Relaxed point defects in In4As3P (Pmm2)

Each is one defect in a periodic cell, named by the atoms that it adds and removes. Nearby atoms may have rearranged, and its site needn't be the most stable one. Unless it was free, the lattice is the bulk crystal's, which may come from another functional.

One interstitial Li atom (As18In24LiP6, charge -1), relaxed in r2SCAN+rVV10:
49
Lattice="0 8.5309 -6.0316 0 8.5309 6.0316 12.7926 0 0" pbc="T T T"
In 4.325 8.469 -5.948
As 10.735 8.363 -4.724
As 2.131 8.512 -4.498
As 6.49 8.52 -4.472
In 10.676 10.449 -3.186
In 10.63 6.322 -3.077
In 6.386 10.762 -3.08
In 2.121 6.356 -2.986
In 2.102 10.733 -3.025
In 6.361 6.412 -2.898
As 8.557 10.796 -1.612
As 12.783 14.783 -1.608
As 8.551 2.18 -1.51
As 12.768 2.162 -1.464
As 8.55 6.376 -1.454
As 12.747 6.353 -1.495
As 4.271 10.679 -1.506
As 12.745 10.801 -1.493
As 8.597 14.77 -1.482
As 4.3 2.087 -1.423
As 4.212 6.462 -1.411
Li 10.671 12.765 -1.422
In 12.774 8.582 -0.089
In 8.424 8.651 -0.126
In 4.258 4.271 0.02
In 4.264 12.799 0.048
In 8.574 4.252 0.126
In 12.748 4.276 0.132
In 4.218 8.592 0.104
In 8.334 12.688 0.272
In 0.21 12.862 0.257
As 10.581 8.675 1.353
P 10.676 12.799 1.447
P 2.151 4.246 1.458
P 6.369 4.288 1.452
P 10.662 4.242 1.625
As 2.045 8.55 1.563
As 6.406 8.559 1.554
P 2.296 12.738 1.677
P 6.238 12.885 1.666
In 10.66 6.551 2.848
In 2.155 6.302 2.951
In 6.458 6.323 3.003
In 6.385 10.737 3.034
In 10.68 10.746 2.958
In 2.158 10.661 3.122
As 4.276 6.377 4.508
In 0.11 8.41 5.89
In 8.537 8.476 5.926

One interstitial Li atom (As36In48LiP12, charge +1), relaxed in r2SCAN+rVV10:
97
Lattice="0 8.5309 -12.0631 0 -8.5309 -12.0631 -12.7926 8.5309 0" pbc="T T T"
P -6.403 4.278 -22.62
In -6.396 2.189 -21.143
In -2.132 2.189 -21.144
In -6.401 6.344 -21.116
In -10.664 6.352 -21.125
As -0.012 -2.174 -19.598
As -4.264 2.19 -19.611
As -0.012 2.176 -19.597
As -8.535 6.369 -19.594
In -4.263 0 -18.193
In -12.768 8.531 -18.135
In -8.533 8.532 -18.111
In -12.786 4.26 -18.018
In -8.536 4.274 -18.018
In -4.264 4.277 -18.019
In -12.785 12.805 -18.019
As -6.395 0 -16.582
As -2.132 0 -16.582
P -10.661 4.267 -16.582
P -6.398 4.286 -16.594
P -2.13 4.286 -16.595
As -10.664 8.532 -16.569
As -6.399 8.532 -16.581
In -2.083 -2.233 -15.095
Li -4.265 0.013 -15.055
In -10.671 2.188 -15.099
In -6.448 2.234 -15.097
In -2.08 2.235 -15.098
In -10.65 6.345 -15.099
In -6.401 6.358 -15.096
In -2.127 6.358 -15.095
In -10.649 10.719 -15.099
As 0 -6.366 -13.562
As -4.265 -2.159 -13.562
As -8.549 2.168 -13.553
As -4.264 2.164 -13.564
As -12.772 6.365 -13.553
As -8.527 6.368 -13.562
As -4.265 6.371 -13.574
As -0.001 6.367 -13.562
As -12.771 10.699 -13.554
As -8.526 10.696 -13.561
In -8.539 0.001 -12.078
In -12.782 8.532 -12.078
In -8.527 8.532 -12.081
In -4.264 8.533 -12.077
In -4.264 -4.288 -11.971
In -4.264 0.004 -11.989
In -12.782 4.26 -11.982
In -8.538 4.273 -11.981
In -4.264 4.293 -11.972
In -12.782 12.804 -11.982
In -8.538 12.79 -11.981
P -2.124 -4.252 -10.557
P -6.402 4.255 -10.558
P -2.125 4.255 -10.557
As -10.666 0.001 -10.544
As -6.421 0.002 -10.526
As -2.107 0.002 -10.526
P -10.66 4.266 -10.538
As -10.655 8.532 -10.544
As -6.396 8.532 -10.548
As -2.131 8.532 -10.548
P -10.661 12.797 -10.538
In -2.127 -2.186 -9.053
In -10.663 2.18 -9.06
In -6.401 2.19 -9.052
In -2.126 2.19 -9.052
In -6.396 6.344 -9.081
In -2.132 6.344 -9.081
In -10.656 6.352 -9.062
In -10.656 10.711 -9.061
As -4.264 -2.16 -7.534
As -8.534 2.165 -7.53
As -4.264 2.162 -7.533
As -4.264 6.341 -7.548
As -12.785 6.369 -7.532
As -8.516 6.357 -7.534
As -12.785 10.696 -7.53
As -8.516 10.707 -7.533
In -8.552 8.532 -6.071
In -4.264 0.001 -6.047
In -8.535 4.26 -5.953
In -4.264 4.256 -5.954
In -12.787 8.532 -6.049
As -2.128 0.001 -4.518
P -6.398 4.248 -4.529
P -2.13 4.247 -4.53
P -10.661 4.266 -4.519
As -10.656 8.532 -4.506
In -6.401 2.175 -3.032
In -2.127 2.175 -3.031
In -10.67 6.345 -3.036
In -6.446 6.299 -3.031
As -4.264 2.164 -1.51
As -8.549 6.365 -1.489
In -0.001 0.001 -0.018
